Relaxed point defects in LaYRu4Si4 (P4/mmm)

Each is one defect in a periodic cell, named by the atoms that it adds and removes. Nearby atoms may have rearranged, and its site needn't be the most stable one. Unless it was free, the lattice is the bulk crystal's, which may come from another functional.

One La vacancy (La4Ru20Si20Y5), relaxed in r2SCAN:
49
Lattice="-4.1996 -8.3991 0 -8.3991 4.1996 0 8.3991 4.1996 -9.7662" pbc="T T T"
La -0.015 0.001 -9.765
Si -2.109 -2.091 -8.369
Si 2.107 -2.108 -8.368
Si -2.112 2.093 -8.366
Si 6.307 2.104 -8.361
Si 2.098 2.099 -8.333
Ru 2.123 -4.201 -7.258
Ru -4.197 -2.079 -7.258
Ru -0.001 -2.1 -7.265
Ru -2.121 0.001 -7.259
Ru 2.092 -0.007 -7.255
Ru -4.203 2.08 -7.26
Ru -0.007 2.109 -7.257
Ru 4.205 2.091 -7.253
Ru -2.102 4.198 -7.256
Ru 2.107 4.205 -7.257
Si 0.024 -4.199 -6.167
Si -4.196 0 -6.151
Si -0.021 0.002 -6.173
Si -4.204 4.177 -6.161
Si 0.002 4.219 -6.163
Y -6.298 -2.101 -4.876
Y -2.093 -2.1 -4.882
Y 2.1 -2.1 -4.883
Y -2.106 2.1 -4.884
Y 2.099 2.101 -4.89
Si -4.201 -4.219 -3.603
Si 0.004 -4.177 -3.605
Si -4.179 -0.002 -3.593
Si -0.003 0 -3.615
Si -4.224 4.199 -3.6
Ru -6.307 -4.205 -2.51
Ru -2.098 -4.198 -2.51
Ru -8.404 -2.091 -2.513
Ru -4.192 -2.109 -2.509
Ru 0.004 -2.08 -2.506
Ru -6.292 0.007 -2.512
Ru -2.078 -0.001 -2.507
Ru -4.198 2.1 -2.501
Ru -0.002 2.079 -2.508
Ru -6.322 4.201 -2.508
Si -10.507 -2.104 -1.405
Si -6.298 -2.099 -1.433
Si -2.088 -2.093 -1.401
Si -6.306 2.108 -1.398
Si -2.091 2.091 -1.397
La -4.2 -4.218 -0.001
La -8.399 0.019 0.001
La -4.184 -0.001 -0.001

One Y vacancy (La5Ru20Si20Y4), relaxed in r2SCAN:
49
Lattice="-4.1996 -8.3991 0 -8.3991 4.1996 0 8.3991 4.1996 -9.7662" pbc="T T T"
La 4.193 4.196 -9.763
La 0.003 8.39 -9.765
Si -2.101 2.101 -8.351
Si -2.098 -2.081 -8.324
Si 2.117 -2.103 -8.336
Si 2.08 2.1 -8.325
Si 6.296 2.082 -8.334
Ru -4.183 2.099 -7.255
Ru 2.101 -4.208 -7.246
Ru -4.2 -2.1 -7.237
Ru 0.01 -2.097 -7.245
Ru -2.097 0.019 -7.243
Ru 2.102 -0.002 -7.24
Ru -0.019 2.101 -7.249
Ru 4.192 2.098 -7.238
Ru -2.101 4.182 -7.248
Ru 2.099 4.207 -7.239
Si 0.005 -4.198 -6.155
Si -4.196 0.008 -6.149
Si -0.001 0.004 -6.147
Si -4.194 4.191 -6.146
Si -0.006 4.194 -6.147
Y -6.309 -2.113 -4.882
Y -2.09 -2.087 -4.884
Y -6.282 2.096 -4.887
Y 2.083 2.103 -4.879
Si -4.203 -4.207 -3.617
Si -0.005 -4.201 -3.611
Si -4.193 0.005 -3.619
Si -0.005 0.008 -3.62
Si -4.199 4.195 -3.619
Ru -6.302 -4.219 -2.523
Ru -2.101 -4.191 -2.52
Ru -8.409 -2.102 -2.521
Ru -4.199 -2.1 -2.529
Ru 0.008 -2.098 -2.528
Ru -6.298 -0.008 -2.527
Ru -2.099 0.017 -2.518
Ru -4.18 2.099 -2.517
Ru -0.017 2.1 -2.511
Ru -6.302 4.202 -2.526
Si -10.516 -2.096 -1.43
Si -6.302 -2.119 -1.442
Si -2.097 -2.082 -1.433
Si -6.28 2.099 -1.441
Si -2.098 2.099 -1.415
La -8.399 -4.2 0
La -4.203 -4.19 -0.002
La -8.392 0.003 -0.003

One Ru vacancy (La5Ru19Si20Y5), relaxed in r2SCAN:
49
Lattice="-4.1996 -8.3991 0 -8.3991 4.1996 0 8.3991 4.1996 -9.7662" pbc="T T T"
La 0.003 -0.004 -9.76
La -4.198 0.029 -9.734
La 4.2 -0.025 -9.74
Si -2.09 -2.114 -8.376
Si 2.09 2.112 -8.372
Si 6.298 2.102 -8.39
Si 2.164 -2.1 -8.216
Si -2.168 2.099 -8.217
Ru -4.196 -2.077 -7.264
Ru 4.196 2.078 -7.26
Ru 2.1 4.199 -7.255
Ru 2.089 -4.22 -7.238
Ru 0.013 -2.109 -7.244
Ru -2.085 -0.022 -7.243
Ru 2.087 0.019 -7.239
Ru -0.014 2.107 -7.246
Ru -2.089 4.221 -7.242
Si -4.196 0.05 -6.219
Si -4.198 4.149 -6.218
Si -0.016 -4.218 -6.144
Si 0 -0.002 -6.129
Si 0.017 4.22 -6.148
Y -6.298 -2.099 -4.872
Y -2.104 -2.108 -4.871
Y 2.106 -2.104 -4.904
Y -2.103 2.1 -4.903
Y 2.105 2.107 -4.868
Si -4.199 -4.188 -3.613
Si -0.005 -4.201 -3.601
Si -4.196 0.016 -3.637
Si 0.002 -0.012 -3.61
Si -4.2 4.183 -3.635
Ru -6.299 -4.199 -2.52
Ru -2.106 -4.199 -2.504
Ru -8.4 -2.113 -2.523
Ru -4.197 -2.085 -2.522
Ru -0.002 -2.103 -2.502
Ru -6.296 0.003 -2.525
Ru -2.097 0.003 -2.518
Ru -4.198 2.1 -2.519
Ru 0.001 2.1 -2.539
Ru -6.297 4.192 -2.516
Si -10.508 -2.107 -1.438
Si -6.294 -2.097 -1.421
Si -2.103 -2.094 -1.404
Si -6.298 2.096 -1.407
Si -2.087 2.102 -1.439
La -8.407 -0.014 -0.007
La -4.195 0.012 -0.006

One Si vacancy (La5Ru20Si19Y5), relaxed in r2SCAN:
49
Lattice="-4.1996 -8.3991 0 -8.3991 4.1996 0 8.3991 4.1996 -9.7662" pbc="T T T"
La -4.161 0.029 -9.734
La -0.034 0.04 -9.737
La 4.232 -0.036 -9.736
La -0.035 4.165 -9.737
Si -2.097 -2.073 -8.355
Si 2.123 -2.107 -8.36
Si 6.293 2.074 -8.354
Si 2.076 2.105 -8.341
Ru 2.096 -4.212 -7.275
Ru -4.201 -2.098 -7.281
Ru 0.011 -2.104 -7.285
Ru -2.106 0.043 -7.261
Ru 2.101 -0.005 -7.279
Ru -4.163 2.085 -7.264
Ru 4.19 2.103 -7.268
Ru -2.098 4.156 -7.267
Ru 2.105 4.215 -7.269
Ru -0.033 2.104 -7.248
Si 0.005 -4.193 -6.164
Si -4.204 -0.006 -6.181
Si -0.004 -0.006 -6.196
Si -4.193 4.187 -6.197
Si -0.004 4.206 -6.189
Y -6.301 -2.137 -4.926
Y -2.093 -2.065 -4.926
Y -6.269 2.095 -4.93
Y -2.102 2.101 -4.899
Y 2.066 2.101 -4.941
Si -4.213 -4.191 -3.635
Si 0.007 -4.184 -3.635
Si -4.202 -0.001 -3.61
Si -0.01 -0.016 -3.636
Si -4.188 4.188 -3.636
Ru -2.104 -4.189 -2.561
Ru -8.388 -2.1 -2.565
Ru -0.013 2.096 -2.559
Ru -6.299 4.188 -2.563
Ru -6.3 -4.202 -2.518
Ru -4.199 -2.104 -2.52
Ru -0.001 -2.099 -2.514
Ru -6.303 0.001 -2.519
Ru -2.099 0.001 -2.519
Ru -4.2 2.102 -2.514
Si -10.498 -2.099 -1.564
Si -6.3 -2.102 -1.428
Si -2.096 -2.101 -1.421
Si -6.303 2.1 -1.419
Si -2.098 2.101 -1.418
La -4.206 -0.006 -0.015
